Relaxed structures: amorphous SiO2/HfO2 with an oxide layer of 50% Ba and 50% Lu

Each slab has the added oxide between SiO2 below and HfO2 above. Learned potentials melted, quenched and relaxed it. DFT then relaxed only its middle, for up to 12 steps.

A slab (Ba4Hf24Lu4O106Si24), relaxed in r2SCAN:
162
Lattice="10.5 0 0 0 10.5 0 0 0 30" pbc="T T F"
O 0.847 8.879 5.392
O 0.932 1.259 5.608
O 0.265 6.257 5.719
O 2.784 7.264 5.735
Si 1.23 7.497 6.162
Si 0.783 10.255 6.243
O 1.045 3.868 6.313
O 5.348 8.243 6.345
O 8.918 4.305 6.381
O 4.71 5.647 6.472
Si 10.377 4.962 6.626
Si 4.135 7.156 6.591
Si 1.398 2.364 6.737
O 9.794 10.191 6.84
O 8.168 1.87 6.963
O 2.973 2.084 7.039
O 4.761 0.127 7.129
O 6.418 3.913 7.159
Si 7.937 3.423 7.336
O 7.31 9.97 7.344
O 2.071 10.156 7.262
Si 5.804 9.42 7.413
Si 8.584 0.428 7.587
Si 3.33 0.616 7.668
Si 5.347 4.935 7.788
O 1.03 7.616 7.792
O 0.608 2.029 8.118
O 10.328 5.417 8.188
O 3.703 7.353 8.15
O 4.253 4.157 8.697
O 5.888 6.121 8.81
O 8.192 3.64 8.91
O 5.713 8.797 8.916
Si 0.256 6.779 8.957
O 9.165 0.664 9.108
Si 4.938 7.411 9.207
O 3.46 0.611 9.276
O 9.452 7.699 9.38
Si 10.486 1.503 9.523
O 1.144 6.524 10.256
O 1.105 0.741 10.392
Si 8.361 3.123 10.446
Si 4.344 4.083 10.376
O 9.932 2.622 10.517
O 2.171 8.871 10.545
Si 2.498 10.441 10.513
Lu 5.45 0.909 10.713
O 7.206 2.06 10.749
O 4.602 7.376 10.784
O 4.293 2.614 10.934
Si 8.975 7.992 10.929
O 5.602 4.918 11.09
O 3.262 5.071 11.15
O 8.121 6.673 11.327
O 8.034 9.262 11.291
Si 1.354 7.692 11.398
O 3.487 0.32 11.69
O 8.436 4.141 11.696
Si 4.521 6.008 11.729
O 10.362 8.234 11.734
O 6.085 0.042 12.478
Si 8.232 5.545 12.475
O 2.135 7.161 12.665
Si 7.385 9.569 12.809
Ba 2.278 2.027 13.319
O 9.557 5.933 13.338
O 4.616 6.424 13.265
O 6.833 8.15 13.39
Ba 4.092 9.078 13.434
O 7.048 5.276 13.522
O 1.664 10.047 13.664
O 8.279 10.409 13.83
Ba 7.276 2.332 13.907
O 3.077 4.119 14.493
Lu 2.488 6.16 14.569
O 10.372 8.145 14.709
Si 9.725 6.639 14.807
Hf 6.264 6.717 14.773
Si 1.174 9.174 14.908
O 2.437 8.191 15.375
O 4.188 1.904 15.462
O 0.388 5.709 15.49
O 8.255 6.824 15.507
O 5.58 8.469 15.655
O 4.412 6.119 15.825
O 9.107 2.939 15.905
O 0.608 10.227 16.028
Hf 4.141 3.89 16.142
O 6.168 4.038 16.245
Ba 8.404 9.582 16.307
O 6.796 1.251 16.488
Lu 0.184 4.049 16.931
Hf 4.897 0.852 17.015
O 2.437 4.522 17.12
Hf 4.23 7.991 17.098
O 3.212 10.083 17.06
Hf 7.66 3.094 17.218
Hf 1.433 0.129 17.822
O 0.587 2.045 18.037
O 8.969 4.621 18.005
O 2.613 7.121 17.956
O 4.415 2.374 18.156
O 5.295 9.592 18.202
O 5.533 6.91 18.259
Si 2.382 5.594 18.411
O 0.043 9.434 18.558
O 0.824 5.335 18.853
O 7.668 2.201 18.992
O 3.645 5.154 19.305
O 2.312 0.852 19.619
O 7.71 9.294 19.652
Hf 9.46 5.467 19.825
Hf 5.449 5.78 19.855
O 7.429 5.154 20.011
Hf 5.806 9.298 20.047
Hf 0.728 2.172 20.055
Hf 3.849 2.249 20.165
Hf 9.548 9.215 20.234
O 2.229 3.293 20.443
O 9.96 7.306 20.636
O 5.115 0.552 20.732
O 5.314 3.685 20.737
O 9.864 3.724 20.698
O 10.229 0.524 20.817
Lu 7.489 3.058 20.769
O 5.24 7.518 20.803
O 3.63 2.168 22.423
O 8.877 2.166 22.419
O 3.625 5.66 22.425
O 8.874 5.66 22.427
O 3.628 9.158 22.426
O 8.877 9.156 22.425
O 0.903 2.162 22.619
O 6.154 2.161 22.615
O 0.9 5.661 22.628
O 6.151 5.66 22.622
O 0.902 9.159 22.622
O 6.152 9.16 22.619
Hf 5.04 0.411 22.908
Hf 10.291 0.411 22.906
Hf 5.037 3.91 22.907
Hf 10.287 3.91 22.912
Hf 5.037 7.408 22.909
Hf 10.288 7.41 22.915
Hf 2.375 2.161 24.007
Hf 7.624 2.161 24.003
Hf 2.374 5.659 24.012
Hf 7.622 5.659 24.01
Hf 2.373 9.159 24.01
Hf 7.623 9.159 24.008
O 1.228 0.411 24.433
O 3.668 0.413 24.378
O 6.477 0.412 24.433
O 8.916 0.413 24.373
O 1.225 3.909 24.439
O 3.666 3.91 24.381
O 6.475 3.909 24.433
O 8.916 3.909 24.383
O 1.225 7.412 24.442
O 3.665 7.409 24.38
O 6.474 7.411 24.435
O 8.915 7.41 24.385
